Relaxed structures from a DFT study of an adlayer of CO on Mo(110)

They can include metastable forms and reference structures, such as a clean host or a free molecule. Learned potentials proposed many of the starting structures, and made any amorphous part.

A slab (C20Mo64O20), relaxed in rev-vdW-DF2 with the first 32 atoms held:
104
Lattice="10.9074 0 0 -3.6358 10.2836 0 0 0 22.5" pbc="T T F"
Mo 0 0 6
Mo 2.727 0 6
Mo 5.454 0 6
Mo 8.181 0 6
Mo -0.909 2.571 6
Mo 1.818 2.571 6
Mo 4.545 2.571 6
Mo 7.272 2.571 6
Mo -1.818 5.142 6
Mo 0.909 5.142 6
Mo 3.636 5.142 6
Mo 6.363 5.142 6
Mo -2.727 7.713 6
Mo 0 7.713 6
Mo 2.727 7.713 6
Mo 5.454 7.713 6
Mo 0.909 1.285 8.226
Mo 3.636 1.285 8.226
Mo 6.363 1.285 8.226
Mo 9.089 1.285 8.226
Mo 0 3.856 8.226
Mo 2.727 3.856 8.226
Mo 5.454 3.856 8.226
Mo 8.181 3.856 8.226
Mo -0.909 6.427 8.226
Mo 1.818 6.427 8.226
Mo 4.545 6.427 8.226
Mo 7.272 6.427 8.226
Mo -1.818 8.998 8.226
Mo 0.909 8.998 8.226
Mo 3.636 8.998 8.226
Mo 6.363 8.998 8.226
Mo 2.726 0.008 10.445
Mo 5.453 0.008 10.413
Mo 7.251 2.548 10.418
Mo 4.528 2.567 10.417
Mo 3.624 5.14 10.426
Mo 0.036 7.749 10.403
Mo 2.741 7.724 10.441
Mo 5.445 7.714 10.417
Mo -3.629 10.278 10.444
Mo 4.544 10.269 10.45
Mo 1.76 2.599 10.479
Mo 9.988 2.562 10.507
Mo 6.375 5.13 10.456
Mo 0.893 5.152 10.484
Mo -2.714 7.713 10.468
Mo -1.766 5.113 10.588
Mo 5.373 3.817 12.633
Mo 7.274 6.377 12.578
Mo 9.114 1.136 12.709
Mo 6.292 1.181 12.682
Mo 0.909 1.343 12.726
Mo 3.6 1.341 12.672
Mo 2.696 3.87 12.697
Mo 1.889 6.383 12.702
Mo 4.576 6.383 12.664
Mo -0.693 6.772 12.693
Mo 3.646 8.921 12.693
Mo 6.368 8.894 12.659
Mo -1.809 9.143 12.708
Mo 0.97 9.075 12.689
Mo 7.986 3.479 12.778
C -1.812 5.18 13.112
Mo -0.059 3.954 13.299
O 8.092 5.158 14.044
C 5.531 5.794 14.349
C 7.159 0.611 14.429
C 4.904 1.145 14.387
C 6.344 3.267 14.366
C 3.96 3.703 14.389
C 3.107 6.215 14.419
C 6.899 7.999 14.393
C 4.485 8.367 14.449
C 2.156 8.787 14.407
C -0.087 9.287 14.441
C 9.603 0.192 14.458
C 2.601 1.594 14.457
C 8.678 2.603 14.508
C 0.772 6.629 14.459
C -1.49 7.231 14.494
C -2.422 9.816 14.521
C 0.252 2.194 14.589
C 1.561 4.123 14.633
C -0.647 4.446 15.157
O 6.422 3.246 15.531
O 4.07 3.693 15.548
O 5.802 5.671 15.47
O 6.971 7.795 15.528
O 9.649 0.047 15.606
O 7.253 0.512 15.581
O 4.919 1.133 15.553
O 2.582 1.636 15.617
O 3.209 6.194 15.577
O 0.754 6.683 15.625
O -1.696 7.174 15.626
O 4.594 8.256 15.597
O 2.196 8.731 15.57
O -0.152 9.31 15.602
O 0.199 2.032 15.748
O 8.687 2.514 15.668
O -2.53 9.885 15.668
O 1.761 4.192 15.786
O -0.9 4.669 16.245

A slab (C20Mo64O20), relaxed in rev-vdW-DF2 with the first 32 atoms held:
104
Lattice="10.9074 0 0 -3.6358 10.2836 0 0 0 22.5" pbc="T T F"
Mo 0 0 6
Mo 2.727 0 6
Mo 5.454 0 6
Mo 8.181 0 6
Mo -0.909 2.571 6
Mo 1.818 2.571 6
Mo 4.545 2.571 6
Mo 7.272 2.571 6
Mo -1.818 5.142 6
Mo 0.909 5.142 6
Mo 3.636 5.142 6
Mo 6.363 5.142 6
Mo -2.727 7.713 6
Mo 0 7.713 6
Mo 2.727 7.713 6
Mo 5.454 7.713 6
Mo 0.909 1.285 8.226
Mo 3.636 1.285 8.226
Mo 6.363 1.285 8.226
Mo 9.089 1.285 8.226
Mo 0 3.856 8.226
Mo 2.727 3.856 8.226
Mo 5.454 3.856 8.226
Mo 8.181 3.856 8.226
Mo -0.909 6.427 8.226
Mo 1.818 6.427 8.226
Mo 4.545 6.427 8.226
Mo 7.272 6.427 8.226
Mo -1.818 8.998 8.226
Mo 0.909 8.998 8.226
Mo 3.636 8.998 8.226
Mo 6.363 8.998 8.226
Mo 5.455 0 10.435
Mo 8.185 0.007 10.449
Mo 4.545 2.571 10.435
Mo 7.276 2.578 10.449
Mo 3.636 5.142 10.435
Mo 6.367 5.149 10.449
Mo 2.728 7.713 10.435
Mo 5.458 7.72 10.449
Mo 0.002 0.002 10.463
Mo -0.907 2.573 10.463
Mo 1.816 2.566 10.454
Mo -1.816 5.144 10.464
Mo 0.907 5.136 10.454
Mo -2.725 7.714 10.464
Mo -0.002 7.707 10.454
Mo -0.91 10.278 10.454
Mo 9.077 1.221 12.712
Mo 3.653 1.301 12.691
Mo 6.353 1.273 12.684
Mo 0.926 1.354 12.716
Mo 5.444 3.844 12.684
Mo 8.168 3.792 12.712
Mo 0.017 3.925 12.716
Mo 2.744 3.872 12.691
Mo 1.836 6.442 12.691
Mo 4.535 6.415 12.684
Mo 7.259 6.362 12.712
Mo -0.891 6.496 12.717
Mo 6.35 8.934 12.712
Mo 0.927 9.014 12.691
Mo 3.627 8.986 12.684
Mo -1.8 9.067 12.717
C 7.314 0.867 14.437
C 5.024 1.293 14.4
C 6.405 3.438 14.436
C 4.115 3.864 14.401
C 5.497 6.009 14.436
C 3.206 6.435 14.4
C 4.587 8.58 14.436
C 2.297 9.005 14.4
C 9.675 0.384 14.47
C 2.731 1.72 14.454
C 0.365 2.209 14.481
C 8.766 2.954 14.47
C 1.822 4.291 14.454
C -0.544 4.779 14.481
C 7.857 5.525 14.471
C 0.913 6.861 14.454
C -1.453 7.35 14.482
C 6.948 8.097 14.471
C 0.003 9.432 14.453
C -2.362 9.921 14.481
O 9.76 0.258 15.618
O 7.383 0.785 15.592
O 5.023 1.294 15.565
O 2.66 1.805 15.609
O 0.282 2.334 15.629
O 8.851 2.829 15.618
O 6.474 3.356 15.592
O 4.114 3.865 15.565
O 1.751 4.376 15.609
O -0.627 4.904 15.629
O 7.942 5.399 15.619
O 5.565 5.927 15.592
O 3.206 6.436 15.565
O 0.842 6.947 15.608
O -1.536 7.475 15.629
O 7.033 7.971 15.618
O 4.656 8.498 15.592
O 2.296 9.007 15.565
O -0.067 9.517 15.608
O -2.445 10.047 15.629

A slab (C20Mo64O20), relaxed in rev-vdW-DF2 with the first 32 atoms held:
104
Lattice="10.9074 0 0 -3.6358 10.2836 0 0 0 22.5" pbc="T T F"
Mo 0 0 6
Mo 2.727 0 6
Mo 5.454 0 6
Mo 8.181 0 6
Mo -0.909 2.571 6
Mo 1.818 2.571 6
Mo 4.545 2.571 6
Mo 7.272 2.571 6
Mo -1.818 5.142 6
Mo 0.909 5.142 6
Mo 3.636 5.142 6
Mo 6.363 5.142 6
Mo -2.727 7.713 6
Mo 0 7.713 6
Mo 2.727 7.713 6
Mo 5.454 7.713 6
Mo 0.909 1.285 8.226
Mo 3.636 1.285 8.226
Mo 6.363 1.285 8.226
Mo 9.089 1.285 8.226
Mo 0 3.856 8.226
Mo 2.727 3.856 8.226
Mo 5.454 3.856 8.226
Mo 8.181 3.856 8.226
Mo -0.909 6.427 8.226
Mo 1.818 6.427 8.226
Mo 4.545 6.427 8.226
Mo 7.272 6.427 8.226
Mo -1.818 8.998 8.226
Mo 0.909 8.998 8.226
Mo 3.636 8.998 8.226
Mo 6.363 8.998 8.226
Mo 0 0.006 10.444
Mo 5.452 0.003 10.429
Mo 8.19 0.006 10.428
Mo -0.906 2.571 10.427
Mo 0.907 5.144 10.437
Mo -0.003 7.706 10.446
Mo 2.725 7.707 10.423
Mo 5.459 7.706 10.439
Mo 1.834 2.57 10.457
Mo 4.55 2.575 10.47
Mo 7.242 2.6 10.479
Mo 3.669 5.108 10.474
Mo 6.362 5.136 10.487
Mo 9.074 5.146 10.451
Mo 8.178 7.714 10.463
Mo -0.91 10.279 10.454
Mo 0.001 3.902 12.64
Mo 3.632 8.979 12.619
Mo 9.072 1.241 12.688
Mo 0.907 1.338 12.673
Mo 6.392 1.3 12.654
Mo 3.697 1.359 12.718
Mo 8.199 3.809 12.682
Mo 2.723 3.875 12.684
Mo 7.21 6.32 12.734
Mo 1.841 6.431 12.677
Mo 4.513 6.376 12.669
Mo -0.886 6.512 12.687
Mo 6.341 8.931 12.684
Mo 0.942 9.037 12.665
Mo -1.796 9.082 12.691
Mo 5.437 3.828 13.534
C 9.772 0.486 14.438
C 7.425 0.968 14.407
C 5.228 1.623 14.432
C 0.448 2.348 14.41
C -0.468 4.855 14.394
C 3.351 6.524 14.409
C 1 6.954 14.44
C -1.37 7.452 14.442
C 7.019 8.155 14.432
C 4.707 8.666 14.365
C 2.414 9.107 14.359
C 0.126 9.577 14.433
C -2.275 10.036 14.447
C 2.874 1.867 14.492
C 8.755 3.061 14.483
C 2.024 4.398 14.504
C 7.903 5.574 14.488
C 5.559 5.87 14.495
C 4.37 3.939 15.222
C 6.414 3.577 15.265
O -0.525 4.984 15.545
O 4.75 8.614 15.526
O 2.4 9.119 15.522
O 9.874 0.362 15.584
O 7.491 0.862 15.562
O 5.153 1.369 15.585
O 2.74 1.91 15.642
O 0.378 2.464 15.562
O 8.953 2.914 15.613
O 1.813 4.516 15.634
O 8.058 5.517 15.636
O 5.633 6.146 15.642
O 3.284 6.586 15.568
O 0.918 7.061 15.591
O -1.434 7.593 15.589
O 7.127 8.06 15.58
O 0.04 9.662 15.585
O -2.341 10.153 15.597
O 4.07 4.005 16.327
O 6.694 3.456 16.369
